Relaxed structures from a DFT study of the Al vacancy at the threading screw (c-type) dislocation in AlN (P63mc)

They can include metastable forms and reference structures, such as a clean host or a free molecule. Learned potentials proposed many of the starting structures, and made any amorphous part.

The defect in the dipole's cell (Al335N336, charge -1), relaxed in r2SCAN:
671
Lattice="17.0646 -18.8737 2.4891 20.2065 18.8737 -2.4891 0 0 9.9566" pbc="T T T"
N 26.642 11.671 -1.409
N 17.362 11.697 -1.342
N 15.813 14.373 -1.344
N 20.451 11.699 -1.209
N 23.55 11.688 -1.232
N 18.893 14.418 -1.111
N 21.999 14.404 -1.05
Al 14.231 9.908 -1.039
Al 26.672 9.866 -0.863
Al 15.779 12.585 -0.85
Al 15.802 7.236 -0.832
Al 17.344 9.907 -0.776
N 20.437 17.112 -0.798
Al 18.9 7.201 -0.651
Al 25.126 7.17 -0.737
Al 20.45 9.894 -0.657
Al 23.562 9.88 -0.687
Al 25.115 12.571 -0.67
Al 17.351 4.511 -0.56
Al 22.012 7.188 -0.619
Al 18.887 12.6 -0.633
Al 22.001 12.585 -0.575
Al 20.46 4.499 -0.467
Al 23.583 4.482 -0.515
Al 17.312 15.291 -0.533
Al 20.437 15.282 -0.395
Al 18.911 1.811 -0.234
Al 22.028 1.802 -0.225
N 34.386 1.818 -0.231
N 4.912 4.512 -0.109
Al 1.796 0.885 0.092
Al 4.893 0.884 0.091
Al 35.957 0.881 0.144
N 31.227 1.84 0.073
N 7.98 4.622 0.092
Al 14.124 -0.924 0.2
Al 26.647 -0.945 0.22
N 9.332 2.079 0.17
N 32.819 4.497 0.238
Al 7.937 0.932 0.25
Al 32.796 0.915 0.293
N 9.599 7.218 0.391
Al 15.772 -3.582 0.494
Al 25.1 -3.586 0.494
Al 6.453 3.602 0.478
N 11.159 9.908 0.525
N 11.067 -4.508 0.606
N 29.796 -4.516 0.624
Al 29.691 -1.243 0.634
N 11.158 4.513 0.583
Al 11.063 1.502 0.668
N 29.726 4.477 0.732
N 12.711 7.216 0.75
Al 12.668 -3.533 0.826
Al 7.982 6.36 0.799
Al 26.626 -6.301 0.858
Al 28.136 -3.69 0.876
N 31.436 -1.887 0.928
Al 9.449 3.778 0.878
N 28.192 7.175 0.898
N 14.26 9.915 0.863
N 12.872 1.967 1.037
Al 31.319 3.483 0.962
N 26.636 9.866 1.037
N 15.801 12.631 1.05
N 7.976 -4.494 1.063
N 26.636 4.467 1.149
N 14.283 4.562 1.092
N 15.818 7.222 1.07
N 17.359 9.917 1.125
Al 11.131 -6.294 1.187
Al 29.743 -6.277 1.243
N 9.556 -1.745 1.229
Al 11.12 6.317 1.157
N 25.092 7.174 1.162
N 20.451 9.899 1.245
N 23.546 9.889 1.215
N 25.092 12.59 1.233
Al 9.573 -9.006 1.333
N 28.204 1.722 1.279
N 17.349 4.48 1.341
Al 29.782 6.257 1.307
N 18.902 7.192 1.251
N 21.999 7.183 1.283
Al 12.675 9.016 1.302
N 18.903 12.617 1.267
N 21.998 12.602 1.325
N 4.897 -4.481 1.351
N 20.447 4.476 1.436
N 23.55 4.47 1.388
N 17.348 15.326 1.362
Al 9.563 -3.628 1.519
Al 31.29 -3.581 1.535
N 6.424 -1.778 1.532
Al 28.223 8.963 1.48
Al 14.221 11.714 1.45
N 20.446 15.308 1.504
Al 8.015 -6.311 1.56
N 34.364 -1.732 1.614
N 15.772 1.753 1.577
N 25.082 1.766 1.582
Al 28.22 3.579 1.603
Al 12.705 3.689 1.553
Al 14.237 6.356 1.567
Al 15.785 9.023 1.61
N 3.342 -1.77 1.671
N 18.885 1.771 1.668
N 21.993 1.77 1.677
Al 26.67 6.275 1.655
Al 25.107 8.97 1.726
Al 26.651 11.641 1.673
Al 17.326 11.714 1.736
Al 15.743 14.427 1.718
Al 17.335 6.306 1.808
Al 18.888 9.002 1.795
Al 21.999 8.989 1.836
Al 23.551 11.679 1.845
Al 6.463 -3.614 1.921
Al 15.775 3.613 1.911
Al 20.446 6.296 1.912
Al 23.558 6.286 1.867
Al 20.438 11.694 1.867
N 17.307 -0.929 1.989
N 20.431 -0.923 1.975
N 23.539 -0.931 2.002
N 1.793 0.927 1.993
N 4.898 0.931 1.998
N 35.943 0.936 2.038
Al 25.117 3.596 1.973
Al 18.87 14.397 1.967
Al 21.992 14.381 2.026
Al 3.349 -3.602 2.077
N 14.099 -0.975 2.12
N 26.603 -0.958 2.095
N 7.943 0.941 2.115
Al 18.888 3.604 2.073
Al 22.002 3.599 2.09
Al 7.874 -0.886 2.228
Al 32.712 -0.944 2.232
Al 10.665 -0.718 2.203
Al 14.14 0.95 2.184
N 32.747 0.971 2.209
N 18.865 -14.375 2.337
N 18.874 -3.611 2.255
N 21.991 -3.611 2.265
Al 4.884 -0.911 2.338
Al 29.322 0.744 2.286
Al 17.322 0.913 2.333
Al 26.567 0.88 2.259
Al 20.427 17.076 2.274
N 15.742 -14.374 2.44
N 20.431 -6.293 2.433
N 15.754 -3.619 2.39
N 25.105 -3.621 2.399
N 29.582 -0.965 2.401
Al 1.784 -0.909 2.377
Al 35.926 -0.907 2.367
Al 20.439 0.911 2.364
Al 23.542 0.907 2.352
N 10.968 0.998 2.427
N 6.473 3.626 2.385
N 17.311 -11.69 2.522
N 20.424 -11.676 2.484
N 18.872 -8.989 2.52
N 21.981 -8.973 2.546
N 17.317 -6.302 2.492
N 23.548 -6.297 2.52
N 23.524 -11.638 2.598
N 15.761 -9.008 2.639
N 14.191 -11.688 2.708
N 25.104 -8.981 2.719
N 14.207 -6.343 2.696
N 12.638 -3.684 2.732
N 28.196 -3.672 2.738
Al 15.746 -1.768 2.727
Al 18.877 -1.78 2.66
Al 21.99 -1.78 2.671
Al 3.345 1.783 2.677
N 9.554 3.702 2.738
N 8.027 6.335 2.7
N 26.656 -6.307 2.758
Al 25.085 -1.783 2.772
Al 6.43 1.789 2.774
Al 34.37 1.756 2.798
Al 17.312 -15.297 2.884
Al 20.418 -15.293 2.857
N 12.64 -9 2.898
Al 20.436 -4.474 2.905
N 31.272 3.614 2.881
Al 18.874 -12.597 3.036
N 11.076 -11.69 3.02
Al 17.331 -4.48 2.965
Al 23.543 -4.476 2.982
Al 9.492 1.856 3.044
Al 4.905 4.491 2.966
Al 14.205 -15.301 3.061
Al 15.769 -12.603 3.147
Al 21.972 -12.58 3.077
Al 17.332 -9.902 3.149
Al 20.429 -9.883 3.105
Al 18.884 -7.183 3.068
Al 21.983 -7.17 3.088
N 11.084 -6.309 3.088
N 29.785 -6.256 3.142
Al 28.156 -1.83 3.056
N 11.161 6.288 3.059
Al 23.521 -9.857 3.213
N 9.534 -9 3.232
Al 15.79 -7.211 3.197
Al 14.244 -4.542 3.179
Al 26.63 -4.494 3.244
Al 7.977 4.532 3.222
N 29.736 6.277 3.207
N 12.712 8.987 3.203
Al 14.225 -9.905 3.336
Al 25.084 -7.178 3.258
Al 12.726 -1.96 3.315
Al 32.873 4.494 3.293
N 14.264 11.694 3.347
Al 12.664 -12.61 3.402
N 9.423 -3.73 3.389
N 28.192 8.973 3.382
Al 26.639 -9.859 3.459
Al 12.679 -7.211 3.485
N 7.956 -6.337 3.461
N 31.315 -3.451 3.463
Al 31.328 1.887 3.491
N 12.675 3.533 3.452
N 28.098 3.654 3.492
N 14.252 6.284 3.462
Al 9.569 7.209 3.462
N 15.807 8.992 3.509
Al 11.121 -9.911 3.639
Al 28.195 -7.16 3.558
N 26.62 6.299 3.559
N 25.084 8.98 3.628
Al 11.129 9.914 3.603
N 17.355 11.702 3.635
N 26.634 11.66 3.575
N 15.81 14.413 3.611
Al 11.101 -4.52 3.672
Al 29.726 -4.447 3.703
Al 11.077 4.509 3.679
N 17.349 6.278 3.708
N 18.9 8.988 3.695
N 21.995 8.985 3.738
N 23.546 11.694 3.747
Al 9.566 -7.22 3.847
N 6.426 -3.581 3.831
N 10.962 -1.376 3.799
N 15.79 3.57 3.803
Al 29.75 4.483 3.792
N 20.444 6.279 3.813
N 23.537 6.275 3.769
Al 12.665 7.208 3.838
N 20.449 11.699 3.769
N 29.616 1.218 3.945
N 25.076 3.573 3.88
Al 14.226 9.91 3.941
N 18.899 14.412 3.869
N 22.003 14.406 3.929
N 3.336 -3.574 3.977
N 18.889 3.578 3.971
N 21.986 3.575 3.991
Al 28.222 7.18 3.972
N 7.9 -0.87 4.075
N 14.134 0.871 4.1
N 26.581 0.879 4.129
Al 14.203 4.501 4.146
Al 15.778 7.208 4.146
Al 26.664 9.863 4.119
Al 15.776 12.612 4.116
Al 7.964 -4.601 4.178
Al 9.284 -2.059 4.208
N 4.876 -0.877 4.238
N 32.79 -0.844 4.151
N 17.315 0.88 4.226
Al 25.103 7.196 4.244
Al 17.334 9.905 4.2
N 20.459 17.114 4.176
N 1.787 -0.877 4.276
N 35.946 -0.867 4.259
N 20.433 0.883 4.264
N 23.528 0.879 4.252
Al 12.481 1.78 4.263
Al 26.637 4.544 4.254
Al 18.886 7.199 4.325
Al 20.443 9.895 4.322
Al 23.554 9.888 4.293
Al 18.885 12.597 4.346
Al 25.114 12.576 4.308
Al 4.895 -4.507 4.428
Al 28.028 1.989 4.369
Al 17.319 4.502 4.415
Al 21.998 7.193 4.361
Al 21.999 12.587 4.404
Al 17.325 15.295 4.441
Al 31.193 -1.767 4.464
Al 20.439 4.5 4.511
Al 23.55 4.496 4.467
N 15.811 -1.824 4.623
N 18.899 -1.809 4.56
N 22.012 -1.807 4.572
Al 34.347 -1.786 4.649
N 3.375 1.811 4.577
Al 15.717 1.809 4.597
Al 20.443 15.283 4.581
Al 6.426 -1.811 4.668
N 25.142 -1.802 4.672
N 6.513 1.812 4.676
Al 18.871 1.81 4.737
Al 25.087 1.803 4.694
N 34.428 1.829 4.695
N 17.309 -15.261 4.784
N 20.425 -15.259 4.758
N 20.449 -4.495 4.807
Al 3.336 -1.807 4.754
Al 21.99 1.807 4.758
N 18.877 -12.577 4.937
N 17.335 -4.509 4.866
N 23.574 -4.492 4.884
N 28.294 -1.84 4.893
N 9.692 1.862 4.902
N 4.936 4.504 4.87
N 14.186 -15.262 4.957
N 15.757 -12.581 5.047
N 21.989 -12.564 4.979
N 17.328 -9.9 5.049
N 20.439 -9.879 5.007
N 18.887 -7.194 4.97
N 22.002 -7.18 4.99
N 23.55 -9.864 5.114
N 15.788 -7.235 5.097
N 14.269 -4.619 5.076
N 26.702 -4.499 5.137
N 12.916 -2.077 5.148
Al 17.355 -0.881 5.061
Al 20.454 -0.882 5.053
Al 23.571 -0.881 5.085
Al 1.811 0.886 5.07
Al 4.929 0.882 5.08
Al 35.981 0.885 5.109
N 8.056 4.524 5.113
Al 17.299 -17.094 5.185
N 14.206 -9.895 5.237
N 25.122 -7.186 5.157
Al 14.311 -0.929 5.225
Al 26.751 -0.905 5.178
Al 8.124 0.927 5.181
N 32.859 4.547 5.192
N 12.641 -12.573 5.299
Al 18.896 -3.578 5.334
Al 22.006 -3.574 5.343
Al 32.949 0.917 5.327
N 31.446 1.933 5.348
Al 18.868 -14.396 5.414
N 26.673 -9.875 5.358
N 12.649 -7.216 5.388
N 9.612 7.208 5.36
Al 15.759 -14.405 5.516
N 11.09 -9.904 5.54
N 28.241 -7.184 5.456
Al 20.441 -6.273 5.511
Al 15.796 -3.598 5.456
Al 25.121 -3.564 5.483
Al 6.477 3.586 5.473
N 11.159 9.904 5.502
Al 17.327 -11.702 5.599
Al 20.426 -11.684 5.562
Al 18.884 -8.986 5.597
Al 21.982 -8.967 5.626
Al 17.342 -6.29 5.566
Al 23.549 -6.266 5.6
N 11.09 -4.509 5.572
N 29.825 -4.475 5.594
Al 11.187 -1.499 5.649
N 11.18 4.51 5.574
Al 23.517 -11.659 5.686
Al 15.791 -9.014 5.719
N 9.537 -7.211 5.749
N 29.725 4.498 5.683
N 12.707 7.205 5.736
Al 14.223 -11.698 5.782
Al 25.09 -8.966 5.799
Al 14.268 -6.355 5.789
Al 26.654 -6.26 5.836
Al 28.232 -3.485 5.805
Al 9.58 3.537 5.798
Al 8.021 6.306 5.771
N 14.26 9.907 5.84
Al 12.801 -3.774 5.861
Al 29.827 0.955 5.904
N 28.191 7.19 5.874
Al 12.676 -9.009 5.976
N 9.376 -1.963 6.021
Al 31.374 3.654 5.98
N 14.271 4.497 6.029
N 15.812 7.203 6.042
N 26.646 9.888 6.019
N 15.82 12.607 6.019
Al 11.12 -11.701 6.104
N 7.965 -4.557 6.083
Al 11.117 6.298 6.147
N 25.096 7.184 6.146
N 17.361 9.904 6.1
Al 11.129 -6.311 6.153
Al 29.744 -6.242 6.216
N 12.69 1.748 6.197
N 28.157 1.83 6.201
N 26.652 4.488 6.16
N 18.904 7.189 6.228
N 20.454 9.898 6.224
N 23.55 9.894 6.194
N 18.909 12.61 6.248
N 25.103 12.601 6.208
Al 9.574 -9.007 6.309
N 4.897 -4.474 6.329
N 31.363 -1.698 6.311
N 17.349 4.484 6.319
Al 29.779 6.274 6.279
N 22.002 7.183 6.263
Al 12.676 9.008 6.28
N 22.005 12.602 6.304
N 17.362 15.321 6.348
N 20.453 4.476 6.414
N 23.558 4.466 6.368
Al 14.228 11.706 6.419
Al 9.543 -3.684 6.541
N 34.446 -1.747 6.545
N 15.823 1.781 6.502
Al 12.685 3.631 6.486
Al 14.232 6.315 6.521
Al 28.228 8.977 6.461
N 20.461 15.306 6.481
Al 8.009 -6.35 6.562
Al 31.289 -3.531 6.552
N 6.475 -1.749 6.565
N 25.135 1.745 6.594
N 18.904 1.774 6.639
Al 28.248 3.604 6.64
Al 15.783 9.01 6.583
N 3.362 -1.766 6.656
N 22.013 1.768 6.66
Al 26.675 6.293 6.65
Al 25.114 8.983 6.708
Al 17.335 11.697 6.712
Al 26.674 11.674 6.651
Al 15.782 14.378 6.712
Al 17.337 6.306 6.786
Al 23.563 6.286 6.847
Al 18.891 8.997 6.772
Al 22.004 8.989 6.814
Al 20.445 11.692 6.846
Al 23.562 11.685 6.823
Al 6.471 -3.608 6.9
Al 15.783 3.618 6.888
Al 20.449 6.296 6.89
Al 18.885 14.392 6.943
N 17.352 -0.928 6.967
N 20.458 -0.923 6.955
N 23.583 -0.929 6.983
N 1.82 0.929 6.971
N 4.942 0.932 6.976
N 35.985 0.94 7.013
Al 18.895 3.606 7.048
Al 25.132 3.589 6.955
Al 22.006 14.381 7.004
N 17.321 -17.06 7.084
Al 3.355 -3.599 7.059
N 26.767 -0.953 7.087
N 14.308 -0.939 7.09
N 8.149 0.977 7.101
Al 22.011 3.598 7.072
N 18.89 -3.611 7.236
N 22.008 -3.61 7.243
Al 8.108 -0.945 7.169
Al 32.906 -0.886 7.19
Al 11.579 0.726 7.175
Al 14.371 0.889 7.199
Al 26.75 0.92 7.236
N 32.939 0.96 7.18
N 18.876 -14.375 7.315
Al 4.925 -0.909 7.32
Al 17.362 0.915 7.308
Al 20.46 0.911 7.343
Al 23.583 0.907 7.337
Al 20.457 17.072 7.257
N 15.753 -14.373 7.418
N 20.44 -6.295 7.412
N 15.777 -3.622 7.362
N 25.133 -3.605 7.378
N 11.284 -0.991 7.403
Al 1.805 -0.907 7.356
Al 35.964 -0.903 7.351
N 6.494 3.622 7.369
N 17.318 -11.688 7.5
N 20.435 -11.68 7.464
N 18.878 -8.992 7.498
N 21.992 -8.98 7.526
N 17.326 -6.306 7.468
N 23.559 -6.291 7.5
N 23.549 -11.665 7.583
N 15.768 -9.003 7.62
Al 18.905 -1.78 7.643
Al 22.02 -1.778 7.647
N 14.203 -11.672 7.683
N 25.113 -8.978 7.697
N 14.223 -6.33 7.69
N 26.679 -6.285 7.729
N 12.695 -3.698 7.721
N 28.281 -3.568 7.705
Al 15.819 -1.785 7.748
Al 25.161 -1.761 7.722
Al 3.372 1.784 7.651
Al 6.502 1.771 7.71
N 9.609 3.686 7.704
N 8.039 6.344 7.663
Al 20.432 -15.293 7.835
Al 34.444 1.775 7.826
N 31.294 3.603 7.84
Al 17.323 -15.295 7.863
N 12.644 -8.992 7.876
Al 17.346 -4.486 7.94
Al 20.45 -4.475 7.884
N 29.786 0.669 7.927
Al 4.917 4.484 7.947
Al 14.218 -15.294 8.036
Al 18.881 -12.597 8.015
N 11.085 -11.679 8.005
Al 18.891 -7.185 8.047
Al 23.564 -4.466 7.959
Al 12.756 -1.85 8.023
N 11.165 6.309 8.05
Al 15.776 -12.598 8.123
Al 21.984 -12.588 8.058
Al 17.337 -9.9 8.129
Al 20.436 -9.886 8.084
Al 21.994 -7.171 8.066
N 11.088 -6.284 8.055
N 29.78 -6.267 8.118
Al 28.305 -1.739 8.12
Al 23.536 -9.87 8.189
N 9.539 -8.982 8.211
Al 15.799 -7.208 8.184
Al 25.101 -7.167 8.228
Al 14.272 -4.526 8.206
Al 26.684 -4.453 8.178
Al 31.364 1.742 8.179
Al 8.004 4.545 8.151
N 29.742 6.25 8.182
N 12.715 8.996 8.18
Al 14.231 -9.894 8.317
Al 9.52 1.963 8.293
Al 32.879 4.466 8.299
N 14.268 11.685 8.32
Al 12.686 -12.581 8.387
Al 26.642 -9.87 8.435
N 31.365 -3.601 8.423
N 9.573 -3.529 8.441
N 12.825 3.732 8.356
N 14.292 6.338 8.423
Al 9.569 7.212 8.445
N 28.196 8.962 8.361
Al 12.682 -7.201 8.459
Al 28.196 -7.166 8.536
N 7.996 -6.28 8.457
N 28.233 3.486 8.537
N 26.654 6.247 8.547
N 15.82 9.006 8.484
Al 11.124 -9.899 8.62
Al 11.147 4.523 8.639
N 25.097 8.967 8.607
Al 11.126 9.906 8.581
Al 11.172 -4.502 8.668
Al 29.749 -4.472 8.685
N 29.842 -0.693 8.671
N 17.363 6.286 8.689
N 23.552 6.264 8.746
N 18.908 8.988 8.675
N 22.001 8.981 8.716
Al 9.583 -7.201 8.838
N 6.457 -3.566 8.792
N 11.285 1.381 8.773
N 25.113 3.548 8.848
N 15.822 3.583 8.799
Al 29.815 4.454 8.795
N 20.456 6.277 8.791
Al 12.682 7.221 8.805
N 18.912 3.577 8.948
N 3.355 -3.573 8.958
Al 31.463 -1.823 9.034
N 14.346 0.874 9.046
N 22.009 3.571 8.97
Al 28.236 7.164 8.956
Al 8.043 -4.495 9.136
N 8.113 -0.867 9.085
N 32.981 -0.812 9.06
N 26.749 0.833 9.142
Al 14.283 4.605 9.144
N 4.931 -0.876 9.214
N 17.372 0.881 9.208
N 20.463 0.882 9.242
N 23.582 0.874 9.232
Al 12.962 2.062 9.18
Al 26.711 4.45 9.217
Al 9.763 -1.777 9.254
N 1.813 -0.878 9.255
N 35.988 -0.872 9.252
Al 28.469 1.664 9.27
Al 4.924 -4.496 9.404
N 18.875 -1.807 9.544
N 21.997 -1.808 9.547
Al 6.529 -1.804 9.584
N 25.104 -1.826 9.619
N 3.35 1.813 9.551
N 6.437 1.828 9.606
Al 15.821 1.814 9.637
Al 25.189 1.78 9.636
N 20.438 -15.258 9.735
Al 3.373 -1.806 9.725
N 15.735 -1.809 9.65
Al 34.401 -1.785 9.666
N 17.321 -15.257 9.763
N 17.311 -4.5 9.844
N 20.436 -4.494 9.785
N 14.207 -15.257 9.936
N 18.878 -12.574 9.916
N 18.877 -7.19 9.949
N 23.556 -4.5 9.86
N 12.554 -1.86 9.881
N 15.761 -12.574 10.023
N 21.992 -12.57 9.959
N 17.322 -9.889 10.029
N 20.435 -9.88 9.985
N 21.993 -7.182 9.966
N 28.12 -2.029 9.994
Al 17.321 -0.879 10.05
Al 20.442 -0.884 10.031
N 23.545 -9.868 10.088
N 15.763 -7.206 10.082
N 25.105 -7.203 10.128
N 26.651 -4.564 10.079
N 14.19 -4.521 10.097
Al 23.556 -0.889 10.055
Al 17.326 -17.091 10.165
N 14.201 -9.893 10.217
N 12.647 -12.589 10.287
N 26.67 -9.877 10.337
Al 18.882 -3.577 10.312
Al 21.993 -3.576 10.32
Al 18.877 -14.394 10.392
N 12.635 -7.207 10.358
N 28.231 -7.195 10.438
Al 15.771 -14.395 10.494
Al 20.428 -11.685 10.54
N 11.089 -9.906 10.519
Al 17.33 -6.282 10.549
Al 20.434 -6.272 10.489
Al 17.327 -11.695 10.577
Al 18.88 -8.983 10.575
Al 21.979 -8.969 10.602
Al 23.539 -6.273 10.575
Al 23.521 -11.661 10.655
Al 15.78 -8.998 10.697
N 9.54 -7.205 10.736
Al 14.224 -11.698 10.765
Al 25.081 -8.977 10.774
Al 14.227 -6.302 10.761
Al 12.673 -9 10.954
Al 11.122 -11.708 11.078
N 17.303 -17.062 12.066
